Relaxed crystal structures

Ba24Sc23GaO60 (Pm), relaxed in r2SCAN:
{"group": "Pm", "cell": {"a": 11.924, "b": 11.96, "c": 13.212, "beta": 116.75}, "sites": [["Ba", "1a", 0, 0, 0], ["Ba", "1a", 0.1081, 0, 0.7474], ["Ba", "1a", 0.2338, 0, 0.4988], ["Ba", "1a", 0.3733, 0, 0.2465], ["Ba", "1a", 0.4993, 0, 0.9996], ["Ba", "1a", 0.6075, 0, 0.7465], ["Ba", "1a", 0.7346, 0, 0.4996], ["Ba", "1a", 0.8733, 0, 0.246], ["Ba", "2c", 0.0003, 0.3353, 0.0024], ["Ba", "2c", 0.1079, 0.3338, 0.747], ["Ba", "2c", 0.2331, 0.3359, 0.497], ["Ba", "2c", 0.3715, 0.3358, 0.2464], ["Ba", "2c", 0.4996, 0.3338, 0], ["Ba", "2c", 0.6082, 0.3335, 0.747], ["Ba", "2c", 0.7346, 0.3333, 0.4992], ["Ba", "2c", 0.8756, 0.335, 0.2458], ["Sc", "1b", 0.0016, 0.5, 0.5038], ["Sc", "1b", 0.2361, 0.5, 0.0067], ["Sc", "1b", 0.3697, 0.5, 0.7408], ["Sc", "1b", 0.5014, 0.5, 0.5052], ["Sc", "1b", 0.6058, 0.5, 0.2409], ["Sc", "1b", 0.7392, 0.5, 0.0062], ["Sc", "1b", 0.8694, 0.5, 0.7402], ["Sc", "2c", 0.0025, 0.167, 0.5057], ["Sc", "2c", 0.1051, 0.1686, 0.2402], ["Sc", "2c", 0.2382, 0.1675, 0.0064], ["Sc", "2c", 0.3689, 0.1671, 0.7402], ["Sc", "2c", 0.5014, 0.1668, 0.5052], ["Sc", "2c", 0.6057, 0.1671, 0.2406], ["Sc", "2c", 0.7377, 0.1667, 0.0052], ["Sc", "2c", 0.8695, 0.167, 0.741], ["Ga", "1b", 0.1002, 0.5, 0.2378], ["O", "1a", 0.154, 0, 0.2711], ["O", "1a", 0.2563, 0, 0.9735], ["O", "1a", 0.3506, 0, 0.7746], ["O", "1a", 0.4481, 0, 0.471], ["O", "1a", 0.6582, 0, 0.2748], ["O", "1a", 0.7571, 0, 0.9714], ["O", "1a", 0.8506, 0, 0.7747], ["O", "1a", 0.9505, 0, 0.4708], ["O", "1b", 0.0523, 0.5, 0.3687], ["O", "1b", 0.0538, 0.5, 0.8725], ["O", "1b", 0.173, 0.5, 0.6284], ["O", "1b", 0.1866, 0.5, 0.1304], ["O", "1b", 0.4161, 0.5, 0.6159], ["O", "1b", 0.4333, 0.5, 0.1173], ["O", "1b", 0.5545, 0.5, 0.3739], ["O", "1b", 0.5546, 0.5, 0.8731], ["O", "1b", 0.6727, 0.5, 0.6302], ["O", "1b", 0.6909, 0.5, 0.1299], ["O", "1b", 0.9157, 0.5, 0.6146], ["O", "1b", 0.9354, 0.5, 0.1176], ["O", "2c", 0.054, 0.1668, 0.8738], ["O", "2c", 0.0577, 0.1683, 0.3743], ["O", "2c", 0.1475, 0.3432, 0.2673], ["O", "2c", 0.1727, 0.167, 0.6315], ["O", "2c", 0.1945, 0.1692, 0.1336], ["O", "2c", 0.2565, 0.3339, 0.9725], ["O", "2c", 0.3504, 0.3338, 0.7753], ["O", "2c", 0.4145, 0.1672, 0.6148], ["O", "2c", 0.4347, 0.1671, 0.115], ["O", "2c", 0.4462, 0.3335, 0.4696], ["O", "2c", 0.5532, 0.167, 0.3729], ["O", "2c", 0.5537, 0.1669, 0.8729], ["O", "2c", 0.6585, 0.3335, 0.2746], ["O", "2c", 0.6725, 0.1669, 0.6306], ["O", "2c", 0.6926, 0.1662, 0.1308], ["O", "2c", 0.7573, 0.3333, 0.972], ["O", "2c", 0.8505, 0.3336, 0.7744], ["O", "2c", 0.9153, 0.1666, 0.6153], ["O", "2c", 0.935, 0.1663, 0.1158], ["O", "2c", 0.9495, 0.3334, 0.471]]}

Ba24BiSc23O60 (Pm), relaxed in r2SCAN:
{"group": "Pm", "cell": {"a": 11.915, "b": 12.119, "c": 13.16, "beta": 116.56}, "sites": [["Ba", "1a", 0, 0, 0], ["Ba", "1a", 0.1033, 0, 0.7463], ["Ba", "1a", 0.2286, 0, 0.4935], ["Ba", "1a", 0.3706, 0, 0.244], ["Ba", "1a", 0.4994, 0, 0.001], ["Ba", "1a", 0.6098, 0, 0.7469], ["Ba", "1a", 0.7295, 0, 0.4981], ["Ba", "1a", 0.8705, 0, 0.2436], ["Ba", "2c", 0.1004, 0.3304, 0.7445], ["Ba", "2c", 0.2296, 0.3322, 0.5015], ["Ba", "2c", 0.3704, 0.3343, 0.2463], ["Ba", "2c", 0.4999, 0.3297, 0.0024], ["Ba", "2c", 0.6033, 0.3322, 0.7471], ["Ba", "2c", 0.7297, 0.3327, 0.4989], ["Ba", "2c", 0.8709, 0.3323, 0.2446], ["Ba", "2c", 0.9986, 0.3335, 0.9983], ["Bi", "1b", 0.3586, 0.5, 0.7619], ["Sc", "1b", 0.1037, 0.5, 0.2395], ["Sc", "1b", 0.2368, 0.5, 0.0025], ["Sc", "1b", 0.4985, 0.5, 0.507], ["Sc", "1b", 0.603, 0.5, 0.2395], ["Sc", "1b", 0.7415, 0.5, 0.0074], ["Sc", "1b", 0.8647, 0.5, 0.7387], ["Sc", "1b", 0.9902, 0.5, 0.4982], ["Sc", "2c", 0.1035, 0.1675, 0.2391], ["Sc", "2c", 0.2362, 0.1672, 0.0046], ["Sc", "2c", 0.3667, 0.1579, 0.7378], ["Sc", "2c", 0.4984, 0.1662, 0.5048], ["Sc", "2c", 0.6026, 0.1668, 0.2398], ["Sc", "2c", 0.7372, 0.1658, 0.0045], ["Sc", "2c", 0.8655, 0.1664, 0.7394], ["Sc", "2c", 0.997, 0.1648, 0.503], ["O", "1a", 0.1523, 0, 0.2695], ["O", "1a", 0.2521, 0, 0.9759], ["O", "1a", 0.3452, 0, 0.7812], ["O", "1a", 0.4505, 0, 0.4689], ["O", "1a", 0.6496, 0, 0.2709], ["O", "1a", 0.7587, 0, 0.9741], ["O", "1a", 0.8493, 0, 0.7726], ["O", "1a", 0.9423, 0, 0.4675], ["O", "1b", 0.043, 0.5, 0.3665], ["O", "1b", 0.0512, 0.5, 0.8695], ["O", "1b", 0.1591, 0.5, 0.6198], ["O", "1b", 0.1928, 0.5, 0.1301], ["O", "1b", 0.4063, 0.5, 0.625], ["O", "1b", 0.4336, 0.5, 0.1126], ["O", "1b", 0.5503, 0.5, 0.3746], ["O", "1b", 0.5674, 0.5, 0.8711], ["O", "1b", 0.6673, 0.5, 0.6332], ["O", "1b", 0.6929, 0.5, 0.132], ["O", "1b", 0.9045, 0.5, 0.6095], ["O", "1b", 0.9354, 0.5, 0.1109], ["O", "2c", 0.0496, 0.166, 0.3704], ["O", "2c", 0.0511, 0.1674, 0.8718], ["O", "2c", 0.1545, 0.3341, 0.2738], ["O", "2c", 0.1675, 0.1608, 0.6273], ["O", "2c", 0.1935, 0.1688, 0.1321], ["O", "2c", 0.2537, 0.3332, 0.9709], ["O", "2c", 0.3482, 0.3145, 0.7708], ["O", "2c", 0.4083, 0.1609, 0.6091], ["O", "2c", 0.4331, 0.1679, 0.112], ["O", "2c", 0.4475, 0.335, 0.4759], ["O", "2c", 0.5496, 0.169, 0.3713], ["O", "2c", 0.5552, 0.162, 0.8705], ["O", "2c", 0.6515, 0.3337, 0.2707], ["O", "2c", 0.6694, 0.1662, 0.6306], ["O", "2c", 0.6914, 0.1662, 0.1309], ["O", "2c", 0.7555, 0.332, 0.9745], ["O", "2c", 0.8491, 0.3331, 0.7712], ["O", "2c", 0.91, 0.166, 0.6132], ["O", "2c", 0.9342, 0.1672, 0.1127], ["O", "2c", 0.9457, 0.3315, 0.4704]]}

Ba24Sc23O56(AsO4) (Pm), relaxed in r2SCAN:
{"group": "Pm", "cell": {"a": 11.914, "b": 12.046, "c": 13.174, "beta": 116.65}, "sites": [["Ba", "1a", 0, 0, 0], ["Ba", "1a", 0.1051, 0, 0.7462], ["Ba", "1a", 0.2306, 0, 0.4945], ["Ba", "1a", 0.3708, 0, 0.2436], ["Ba", "1a", 0.4986, 0, 0.9993], ["Ba", "1a", 0.61, 0, 0.7461], ["Ba", "1a", 0.7316, 0, 0.4991], ["Ba", "1a", 0.8717, 0, 0.2448], ["Ba", "2c", 0.1102, 0.3378, 0.7431], ["Ba", "2c", 0.2317, 0.3368, 0.5068], ["Ba", "2c", 0.3697, 0.3342, 0.2456], ["Ba", "2c", 0.4975, 0.3322, 0.9986], ["Ba", "2c", 0.6003, 0.3318, 0.7444], ["Ba", "2c", 0.7332, 0.3314, 0.4995], ["Ba", "2c", 0.8711, 0.3321, 0.2448], ["Ba", "2c", 0.9979, 0.3337, 0.9965], ["Sc", "1b", 0.1023, 0.5, 0.2384], ["Sc", "1b", 0.2372, 0.5, 0.0015], ["Sc", "1b", 0.5028, 0.5, 0.5036], ["Sc", "1b", 0.6039, 0.5, 0.239], ["Sc", "1b", 0.7397, 0.5, 0.006], ["Sc", "1b", 0.8656, 0.5, 0.7387], ["Sc", "1b", 0.9889, 0.5, 0.4965], ["Sc", "2c", 0.1043, 0.1686, 0.2398], ["Sc", "2c", 0.2362, 0.1673, 0.0038], ["Sc", "2c", 0.3687, 0.1617, 0.7379], ["Sc", "2c", 0.4987, 0.1665, 0.5041], ["Sc", "2c", 0.6027, 0.1673, 0.2391], ["Sc", "2c", 0.7368, 0.1662, 0.0044], ["Sc", "2c", 0.8682, 0.1674, 0.7398], ["Sc", "2c", 0.9995, 0.1658, 0.5043], ["As", "1b", 0.3777, 0.5, 0.7651], ["O", "1a", 0.1531, 0, 0.2695], ["O", "1a", 0.2533, 0, 0.9743], ["O", "1a", 0.3457, 0, 0.7774], ["O", "1a", 0.4503, 0, 0.4678], ["O", "1a", 0.6516, 0, 0.2727], ["O", "1a", 0.7593, 0, 0.9739], ["O", "1a", 0.8502, 0, 0.7729], ["O", "1a", 0.9467, 0, 0.4697], ["O", "1b", 0.0405, 0.5, 0.3637], ["O", "1b", 0.0522, 0.5, 0.8691], ["O", "1b", 0.1554, 0.5, 0.6158], ["O", "1b", 0.19, 0.5, 0.127], ["O", "1b", 0.4087, 0.5, 0.6441], ["O", "1b", 0.433, 0.5, 0.1147], ["O", "1b", 0.5494, 0.5, 0.8682], ["O", "1b", 0.5527, 0.5, 0.3753], ["O", "1b", 0.6675, 0.5, 0.6338], ["O", "1b", 0.6897, 0.5, 0.1286], ["O", "1b", 0.9041, 0.5, 0.609], ["O", "1b", 0.9317, 0.5, 0.1094], ["O", "2c", 0.0521, 0.1664, 0.3718], ["O", "2c", 0.0521, 0.1676, 0.8721], ["O", "2c", 0.1564, 0.3351, 0.2743], ["O", "2c", 0.1706, 0.1671, 0.6308], ["O", "2c", 0.193, 0.1696, 0.1311], ["O", "2c", 0.256, 0.3332, 0.968], ["O", "2c", 0.3632, 0.3269, 0.7628], ["O", "2c", 0.411, 0.1595, 0.6105], ["O", "2c", 0.433, 0.1683, 0.112], ["O", "2c", 0.4463, 0.3374, 0.4779], ["O", "2c", 0.5479, 0.1706, 0.3701], ["O", "2c", 0.5542, 0.1617, 0.872], ["O", "2c", 0.6537, 0.3341, 0.2715], ["O", "2c", 0.6701, 0.1663, 0.6289], ["O", "2c", 0.6915, 0.1659, 0.1307], ["O", "2c", 0.7509, 0.334, 0.9704], ["O", "2c", 0.8488, 0.3333, 0.772], ["O", "2c", 0.9118, 0.1659, 0.6132], ["O", "2c", 0.9339, 0.1692, 0.1133], ["O", "2c", 0.9438, 0.3302, 0.4686]]}

Ba24HoSc23O60 (Pm), relaxed in r2SCAN:
{"group": "Pm", "cell": {"a": 11.956, "b": 12.008, "c": 13.243, "beta": 116.74}, "sites": [["Ba", "1a", 0, 0, 0], ["Ba", "1a", 0.1085, 0, 0.7474], ["Ba", "1a", 0.2342, 0, 0.4996], ["Ba", "1a", 0.3733, 0, 0.2467], ["Ba", "1a", 0.4998, 0, 0.9996], ["Ba", "1a", 0.6082, 0, 0.747], ["Ba", "1a", 0.7343, 0, 0.4995], ["Ba", "1a", 0.8732, 0, 0.2475], ["Ba", "2c", 0.0018, 0.3311, 0.0035], ["Ba", "2c", 0.1116, 0.3321, 0.7482], ["Ba", "2c", 0.2331, 0.3327, 0.4989], ["Ba", "2c", 0.3733, 0.3326, 0.2466], ["Ba", "2c", 0.5007, 0.333, 0.0001], ["Ba", "2c", 0.6051, 0.3314, 0.7475], ["Ba", "2c", 0.7326, 0.3322, 0.4967], ["Ba", "2c", 0.8736, 0.333, 0.2466], ["Ho", "1b", 0.8671, 0.5, 0.7443], ["Sc", "1b", 0.002, 0.5, 0.5054], ["Sc", "1b", 0.1059, 0.5, 0.2406], ["Sc", "1b", 0.2415, 0.5, 0.0081], ["Sc", "1b", 0.3685, 0.5, 0.7401], ["Sc", "1b", 0.4969, 0.5, 0.5033], ["Sc", "1b", 0.6063, 0.5, 0.2411], ["Sc", "1b", 0.7383, 0.5, 0.0064], ["Sc", "2c", 0.0021, 0.1667, 0.5063], ["Sc", "2c", 0.1056, 0.1659, 0.2412], ["Sc", "2c", 0.2389, 0.1662, 0.0059], ["Sc", "2c", 0.3693, 0.1661, 0.7407], ["Sc", "2c", 0.5016, 0.1662, 0.5054], ["Sc", "2c", 0.6056, 0.1661, 0.2405], ["Sc", "2c", 0.7383, 0.1663, 0.0062], ["Sc", "2c", 0.8694, 0.1652, 0.7412], ["O", "1a", 0.1589, 0, 0.2749], ["O", "1a", 0.258, 0, 0.9721], ["O", "1a", 0.3506, 0, 0.7744], ["O", "1a", 0.4486, 0, 0.4713], ["O", "1a", 0.6585, 0, 0.2751], ["O", "1a", 0.7568, 0, 0.9719], ["O", "1a", 0.8509, 0, 0.7761], ["O", "1a", 0.9498, 0, 0.4728], ["O", "1b", 0.0548, 0.5, 0.373], ["O", "1b", 0.0621, 0.5, 0.8773], ["O", "1b", 0.1719, 0.5, 0.6326], ["O", "1b", 0.1961, 0.5, 0.1339], ["O", "1b", 0.4097, 0.5, 0.6125], ["O", "1b", 0.4372, 0.5, 0.1153], ["O", "1b", 0.5528, 0.5, 0.3726], ["O", "1b", 0.5539, 0.5, 0.8725], ["O", "1b", 0.6639, 0.5, 0.6295], ["O", "1b", 0.6943, 0.5, 0.1325], ["O", "1b", 0.9109, 0.5, 0.6085], ["O", "1b", 0.9357, 0.5, 0.1143], ["O", "2c", 0.0542, 0.1657, 0.3735], ["O", "2c", 0.0558, 0.1659, 0.8725], ["O", "2c", 0.1562, 0.3327, 0.2731], ["O", "2c", 0.173, 0.1669, 0.6316], ["O", "2c", 0.1924, 0.1661, 0.1308], ["O", "2c", 0.2592, 0.3326, 0.9736], ["O", "2c", 0.3513, 0.3331, 0.7745], ["O", "2c", 0.4152, 0.1662, 0.6158], ["O", "2c", 0.4353, 0.1659, 0.1156], ["O", "2c", 0.4472, 0.3324, 0.4705], ["O", "2c", 0.5536, 0.1662, 0.8735], ["O", "2c", 0.5537, 0.1665, 0.3729], ["O", "2c", 0.6579, 0.333, 0.2745], ["O", "2c", 0.6725, 0.1653, 0.6296], ["O", "2c", 0.6931, 0.166, 0.1316], ["O", "2c", 0.7558, 0.3332, 0.9745], ["O", "2c", 0.8474, 0.3252, 0.7824], ["O", "2c", 0.9147, 0.168, 0.6152], ["O", "2c", 0.935, 0.1658, 0.1157], ["O", "2c", 0.9504, 0.3328, 0.4709]]}

Ba24Sc23InO60 (Pm), relaxed in r2SCAN:
{"group": "Pm", "cell": {"a": 11.94, "b": 12.003, "c": 13.233, "beta": 116.81}, "sites": [["Ba", "1a", 0, 0, 0], ["Ba", "1a", 0.1076, 0, 0.7469], ["Ba", "1a", 0.2338, 0, 0.4991], ["Ba", "1a", 0.3734, 0, 0.247], ["Ba", "1a", 0.5003, 0, 0.0001], ["Ba", "1a", 0.6087, 0, 0.7472], ["Ba", "1a", 0.7346, 0, 0.4996], ["Ba", "1a", 0.8736, 0, 0.2468], ["Ba", "2c", 0.0001, 0.3333, 0.9998], ["Ba", "2c", 0.1063, 0.3328, 0.7473], ["Ba", "2c", 0.2351, 0.3337, 0.5], ["Ba", "2c", 0.3737, 0.3332, 0.2469], ["Ba", "2c", 0.5006, 0.3328, 0.0015], ["Ba", "2c", 0.6076, 0.3336, 0.7467], ["Ba", "2c", 0.7335, 0.3332, 0.4994], ["Ba", "2c", 0.8737, 0.333, 0.2471], ["Sc", "1b", 0.1061, 0.5, 0.2411], ["Sc", "1b", 0.2384, 0.5, 0.0059], ["Sc", "1b", 0.5016, 0.5, 0.5057], ["Sc", "1b", 0.6059, 0.5, 0.2409], ["Sc", "1b", 0.7402, 0.5, 0.0071], ["Sc", "1b", 0.8687, 0.5, 0.7404], ["Sc", "1b", 1, 0.5, 0.5048], ["Sc", "2c", 0.002, 0.1666, 0.5059], ["Sc", "2c", 0.1059, 0.1667, 0.2409], ["Sc", "2c", 0.2383, 0.1666, 0.006], ["Sc", "2c", 0.3695, 0.1654, 0.7407], ["Sc", "2c", 0.5021, 0.1664, 0.5058], ["Sc", "2c", 0.6059, 0.1664, 0.2409], ["Sc", "2c", 0.7385, 0.1667, 0.0058], ["Sc", "2c", 0.8691, 0.1665, 0.7408], ["In", "1b", 0.3675, 0.5, 0.7443], ["O", "1a", 0.1577, 0, 0.2743], ["O", "1a", 0.2567, 0, 0.9722], ["O", "1a", 0.351, 0, 0.775], ["O", "1a", 0.4492, 0, 0.4718], ["O", "1a", 0.6586, 0, 0.2744], ["O", "1a", 0.7573, 0, 0.9724], ["O", "1a", 0.8511, 0, 0.7747], ["O", "1a", 0.9497, 0, 0.4721], ["O", "1b", 0.0528, 0.5, 0.3728], ["O", "1b", 0.0539, 0.5, 0.873], ["O", "1b", 0.1691, 0.5, 0.6305], ["O", "1b", 0.1934, 0.5, 0.1317], ["O", "1b", 0.4127, 0.5, 0.6094], ["O", "1b", 0.4353, 0.5, 0.1148], ["O", "1b", 0.554, 0.5, 0.3728], ["O", "1b", 0.5578, 0.5, 0.8752], ["O", "1b", 0.6726, 0.5, 0.6315], ["O", "1b", 0.6943, 0.5, 0.1323], ["O", "1b", 0.9131, 0.5, 0.6144], ["O", "1b", 0.9357, 0.5, 0.1152], ["O", "2c", 0.0538, 0.1666, 0.3733], ["O", "2c", 0.0538, 0.1667, 0.8735], ["O", "2c", 0.1582, 0.3334, 0.2749], ["O", "2c", 0.1727, 0.166, 0.6313], ["O", "2c", 0.1933, 0.1666, 0.1316], ["O", "2c", 0.2566, 0.3332, 0.9727], ["O", "2c", 0.3497, 0.3297, 0.7766], ["O", "2c", 0.4147, 0.1667, 0.6151], ["O", "2c", 0.4351, 0.1664, 0.1153], ["O", "2c", 0.4507, 0.3324, 0.4713], ["O", "2c", 0.5543, 0.1663, 0.8731], ["O", "2c", 0.5545, 0.1659, 0.3734], ["O", "2c", 0.6573, 0.3331, 0.2739], ["O", "2c", 0.6728, 0.1665, 0.6317], ["O", "2c", 0.6929, 0.1667, 0.1311], ["O", "2c", 0.7575, 0.3332, 0.9725], ["O", "2c", 0.8509, 0.3333, 0.7744], ["O", "2c", 0.9148, 0.1666, 0.6155], ["O", "2c", 0.9352, 0.1667, 0.1154], ["O", "2c", 0.9489, 0.3331, 0.4718]]}

Ba24Sc23AlO60 (Pm), relaxed in r2SCAN:
{"group": "Pm", "cell": {"a": 11.917, "b": 11.946, "c": 13.201, "beta": 116.71}, "sites": [["Ba", "1a", 0, 0, 0], ["Ba", "1a", 0.1081, 0, 0.747], ["Ba", "1a", 0.2335, 0, 0.4977], ["Ba", "1a", 0.3724, 0, 0.2457], ["Ba", "1a", 0.4988, 0, 0.9991], ["Ba", "1a", 0.6071, 0, 0.7458], ["Ba", "1a", 0.7343, 0, 0.4987], ["Ba", "1a", 0.8735, 0, 0.2451], ["Ba", "2c", 0.1078, 0.3343, 0.7464], ["Ba", "2c", 0.2323, 0.3366, 0.495], ["Ba", "2c", 0.3702, 0.3362, 0.2458], ["Ba", "2c", 0.499, 0.3343, 0.9995], ["Ba", "2c", 0.6082, 0.3336, 0.7466], ["Ba", "2c", 0.7347, 0.3334, 0.4985], ["Ba", "2c", 0.8753, 0.3351, 0.2447], ["Ba", "2c", 0.9996, 0.3352, 0.0018], ["Sc", "1b", 0.0019, 0.5, 0.5015], ["Sc", "1b", 0.2342, 0.5, 0.0079], ["Sc", "1b", 0.3697, 0.5, 0.7402], ["Sc", "1b", 0.5013, 0.5, 0.5046], ["Sc", "1b", 0.6052, 0.5, 0.2405], ["Sc", "1b", 0.7401, 0.5, 0.0064], ["Sc", "1b", 0.8692, 0.5, 0.7392], ["Sc", "2c", 0.0026, 0.1672, 0.5051], ["Sc", "2c", 0.1048, 0.1702, 0.2395], ["Sc", "2c", 0.2378, 0.1678, 0.0059], ["Sc", "2c", 0.3684, 0.1674, 0.7395], ["Sc", "2c", 0.501, 0.1669, 0.5045], ["Sc", "2c", 0.6051, 0.1672, 0.2399], ["Sc", "2c", 0.7373, 0.1667, 0.0045], ["Sc", "2c", 0.8693, 0.167, 0.7403], ["Al", "1b", 0.0966, 0.5, 0.2347], ["O", "1a", 0.1527, 0, 0.2696], ["O", "1a", 0.2558, 0, 0.9733], ["O", "1a", 0.3505, 0, 0.7741], ["O", "1a", 0.4475, 0, 0.4702], ["O", "1a", 0.658, 0, 0.2743], ["O", "1a", 0.7569, 0, 0.9708], ["O", "1a", 0.8504, 0, 0.7742], ["O", "1a", 0.9507, 0, 0.4699], ["O", "1b", 0.0533, 0.5, 0.3643], ["O", "1b", 0.053, 0.5, 0.8725], ["O", "1b", 0.1731, 0.5, 0.6261], ["O", "1b", 0.1823, 0.5, 0.1315], ["O", "1b", 0.4167, 0.5, 0.6157], ["O", "1b", 0.4318, 0.5, 0.1181], ["O", "1b", 0.5547, 0.5, 0.3737], ["O", "1b", 0.555, 0.5, 0.8727], ["O", "1b", 0.6727, 0.5, 0.6293], ["O", "1b", 0.6899, 0.5, 0.1289], ["O", "1b", 0.9167, 0.5, 0.614], ["O", "1b", 0.9377, 0.5, 0.1203], ["O", "2c", 0.0538, 0.1669, 0.873], ["O", "2c", 0.0586, 0.1689, 0.3741], ["O", "2c", 0.1436, 0.348, 0.2644], ["O", "2c", 0.1725, 0.1672, 0.6311], ["O", "2c", 0.1944, 0.17, 0.1334], ["O", "2c", 0.2557, 0.3346, 0.9726], ["O", "2c", 0.3499, 0.3341, 0.7753], ["O", "2c", 0.4142, 0.1675, 0.6142], ["O", "2c", 0.4342, 0.1673, 0.114], ["O", "2c", 0.4453, 0.3335, 0.4684], ["O", "2c", 0.5526, 0.167, 0.3721], ["O", "2c", 0.5536, 0.1673, 0.8722], ["O", "2c", 0.6582, 0.3335, 0.274], ["O", "2c", 0.6723, 0.1668, 0.6297], ["O", "2c", 0.692, 0.1661, 0.1299], ["O", "2c", 0.7577, 0.3335, 0.9717], ["O", "2c", 0.8501, 0.3336, 0.7734], ["O", "2c", 0.915, 0.1667, 0.6144], ["O", "2c", 0.9347, 0.1664, 0.1154], ["O", "2c", 0.9495, 0.3336, 0.4696]]}

Ba24YSc23O60 (Pm), relaxed in r2SCAN:
{"group": "Pm", "cell": {"a": 11.959, "b": 12.008, "c": 13.247, "beta": 116.74}, "sites": [["Ba", "1a", 0, 0, 0], ["Ba", "1a", 0.1083, 0, 0.7474], ["Ba", "1a", 0.2344, 0, 0.4999], ["Ba", "1a", 0.3733, 0, 0.248], ["Ba", "1a", 0.5001, 0, 0.0005], ["Ba", "1a", 0.6087, 0, 0.7479], ["Ba", "1a", 0.7343, 0, 0.5], ["Ba", "1a", 0.8734, 0, 0.2472], ["Ba", "2c", 0.0009, 0.333, 0.0006], ["Ba", "2c", 0.1048, 0.3311, 0.7479], ["Ba", "2c", 0.2326, 0.3321, 0.4969], ["Ba", "2c", 0.3737, 0.333, 0.2471], ["Ba", "2c", 0.5022, 0.3307, 0.0044], ["Ba", "2c", 0.6121, 0.332, 0.7487], ["Ba", "2c", 0.7331, 0.3327, 0.4992], ["Ba", "2c", 0.8734, 0.3325, 0.2471], ["Y", "1b", 0.3669, 0.5, 0.7453], ["Sc", "1b", 0.1065, 0.5, 0.2416], ["Sc", "1b", 0.2384, 0.5, 0.0069], ["Sc", "1b", 0.502, 0.5, 0.5059], ["Sc", "1b", 0.606, 0.5, 0.2411], ["Sc", "1b", 0.7419, 0.5, 0.0088], ["Sc", "1b", 0.8685, 0.5, 0.7404], ["Sc", "1b", 0.9966, 0.5, 0.5035], ["Sc", "2c", 0.0017, 0.1661, 0.5058], ["Sc", "2c", 0.1058, 0.1661, 0.2409], ["Sc", "2c", 0.2384, 0.1663, 0.0066], ["Sc", "2c", 0.3696, 0.1649, 0.7416], ["Sc", "2c", 0.5022, 0.1666, 0.5068], ["Sc", "2c", 0.6058, 0.1658, 0.2417], ["Sc", "2c", 0.7391, 0.1662, 0.0063], ["Sc", "2c", 0.8694, 0.166, 0.7411], ["O", "1a", 0.1586, 0, 0.2755], ["O", "1a", 0.2569, 0, 0.9724], ["O", "1a", 0.351, 0, 0.7767], ["O", "1a", 0.4498, 0, 0.4732], ["O", "1a", 0.6592, 0, 0.2754], ["O", "1a", 0.7584, 0, 0.9726], ["O", "1a", 0.8507, 0, 0.7749], ["O", "1a", 0.9486, 0, 0.4716], ["O", "1b", 0.0528, 0.5, 0.373], ["O", "1b", 0.054, 0.5, 0.8728], ["O", "1b", 0.1633, 0.5, 0.6299], ["O", "1b", 0.1944, 0.5, 0.1329], ["O", "1b", 0.4104, 0.5, 0.608], ["O", "1b", 0.4359, 0.5, 0.1147], ["O", "1b", 0.555, 0.5, 0.3735], ["O", "1b", 0.5629, 0.5, 0.878], ["O", "1b", 0.6719, 0.5, 0.6332], ["O", "1b", 0.6964, 0.5, 0.1345], ["O", "1b", 0.9094, 0.5, 0.6127], ["O", "1b", 0.9375, 0.5, 0.1158], ["O", "2c", 0.0537, 0.1665, 0.3733], ["O", "2c", 0.0537, 0.1662, 0.874], ["O", "2c", 0.1581, 0.3329, 0.2749], ["O", "2c", 0.1726, 0.1651, 0.6298], ["O", "2c", 0.1932, 0.166, 0.132], ["O", "2c", 0.2559, 0.3332, 0.9751], ["O", "2c", 0.3473, 0.3243, 0.7836], ["O", "2c", 0.4149, 0.168, 0.6157], ["O", "2c", 0.4351, 0.1657, 0.1162], ["O", "2c", 0.4506, 0.3326, 0.4712], ["O", "2c", 0.5545, 0.1655, 0.374], ["O", "2c", 0.5561, 0.1658, 0.8729], ["O", "2c", 0.6562, 0.3326, 0.2734], ["O", "2c", 0.6732, 0.1668, 0.632], ["O", "2c", 0.6924, 0.1661, 0.1311], ["O", "2c", 0.7595, 0.3326, 0.9741], ["O", "2c", 0.8514, 0.333, 0.7748], ["O", "2c", 0.9155, 0.1661, 0.6164], ["O", "2c", 0.9355, 0.1659, 0.1161], ["O", "2c", 0.9471, 0.3323, 0.4708]]}
